Relaxed structures from a DFT study of a free-standing (110) film of 8 cation layers cut from polar orthorhombic (Pca21) Hf0.5Zr0.5O2; polar axis c, Hf and Zr in alternate planes, with 1 HF taken up on each face per 37 Å² cell

They can include metastable forms, forms that only their symmetry keeps from distorting, and reference structures, such as a clean host or a free molecule. Many lattices were held, and may come from another functional. Learned potentials proposed many of the starting structures, and made any amorphous part.

A film (2 F, 2 H, 8 Hf, 32 O and 8 Zr atoms), relaxed in r2SCAN+rVV10:
52
Lattice="5.0607 0 0 0 7.2744 0 0 0 30.1" pbc="T T F"
F 1.738 2.963 6.979
H 2.951 1.422 7.704
O 2.952 0.77 8.418
O 0.008 5.348 8.525
Zr 1.24 3.674 8.734
O 2.448 5.376 8.776
Hf 1.216 6.982 9.026
O 0.423 1.671 9.139
O 3.002 3.207 9.773
Hf 3.781 5.182 10.272
Zr 3.81 1.486 10.401
O 0.406 3.977 10.696
O 5.025 6.851 10.672
O 2.496 7.086 10.674
O 5.038 1.746 12.122
O 2.999 4.677 12.112
O 2.509 1.918 12.264
Zr 1.241 0.05 12.421
Hf 1.234 3.561 12.506
O 0.534 5.504 13.016
O 3.08 7.036 13.455
Hf 3.765 1.714 13.949
Zr 3.755 5.218 14.073
O 5.029 3.367 14.211
O 0.522 0.631 14.331
O 2.5 3.513 14.342
O 3.053 1.158 15.771
O 5.031 5.55 15.76
O 2.499 5.696 15.89
Zr 1.225 3.844 16.028
Hf 1.236 0.075 16.151
O 0.549 2.027 16.645
O 3.066 3.56 17.083
Hf 3.766 5.502 17.594
Zr 3.773 1.739 17.68
O 5.041 7.145 17.835
O 2.509 0.043 17.98
O 0.47 4.385 17.989
O 5.028 1.977 19.427
O 2.497 2.212 19.429
O 2.939 5.085 19.405
Zr 1.282 0.302 19.7
Hf 1.253 3.881 19.828
O 0.473 5.856 20.325
O 2.957 0.117 20.959
Hf 3.748 2.08 21.076
O 4.981 3.686 21.324
Zr 3.773 5.388 21.367
O 2.541 3.716 21.578
O 0.425 1.019 21.685
H 0.421 0.365 22.397
F 4.274 6.1 23.121

A film (2 F, 2 H, 8 Hf, 32 O and 8 Zr atoms), relaxed in r2SCAN+rVV10:
52
Lattice="5.0607 0 0 0 7.2744 0 0 0 30.3" pbc="T T F"
F 1.753 2.973 6.991
H 2.986 1.417 7.716
O 2.98 0.769 8.433
O 0.036 5.349 8.541
Zr 1.266 3.675 8.751
O 2.475 5.377 8.797
Hf 1.244 6.983 9.041
O 0.45 1.672 9.153
O 3.027 3.208 9.793
Hf 3.808 5.183 10.293
Zr 3.841 1.489 10.418
O 0.429 3.975 10.713
O 5.053 6.851 10.686
O 2.524 7.092 10.693
O 0.004 1.743 12.135
O 3.022 4.684 12.131
O 2.534 1.919 12.29
Zr 1.267 0.053 12.432
Hf 1.261 3.565 12.523
O 0.552 5.507 13.029
O 3.086 7.036 13.501
Hf 3.785 1.719 13.978
Zr 3.79 5.22 14.101
O 5.06 3.358 14.226
O 0.536 0.631 14.344
O 2.526 3.528 14.363
O 3.088 1.21 15.804
O 0.007 5.514 15.783
O 2.533 5.692 15.927
Hf 1.293 0.092 16.135
Zr 1.261 3.831 16.052
O 0.582 2.026 16.687
O 3.054 3.564 17.142
Hf 3.791 5.496 17.629
Zr 3.849 1.776 17.777
O 0.054 7.112 17.791
O 2.604 0.079 17.945
O 0.384 4.284 18.052
O 2.473 2.222 19.442
O 2.776 5.228 19.41
Zr 1.394 0.203 19.601
O 5.018 1.737 19.663
Hf 1.24 3.863 19.874
O 0.341 5.958 20.362
O 2.808 0.138 21.057
Hf 3.675 2.106 21.285
O 4.886 3.734 21.257
Zr 3.697 5.447 21.421
O 2.45 3.775 21.602
O 4.628 1.361 22.792
H 4.561 0.55 23.309
F 4.037 5.944 23.257
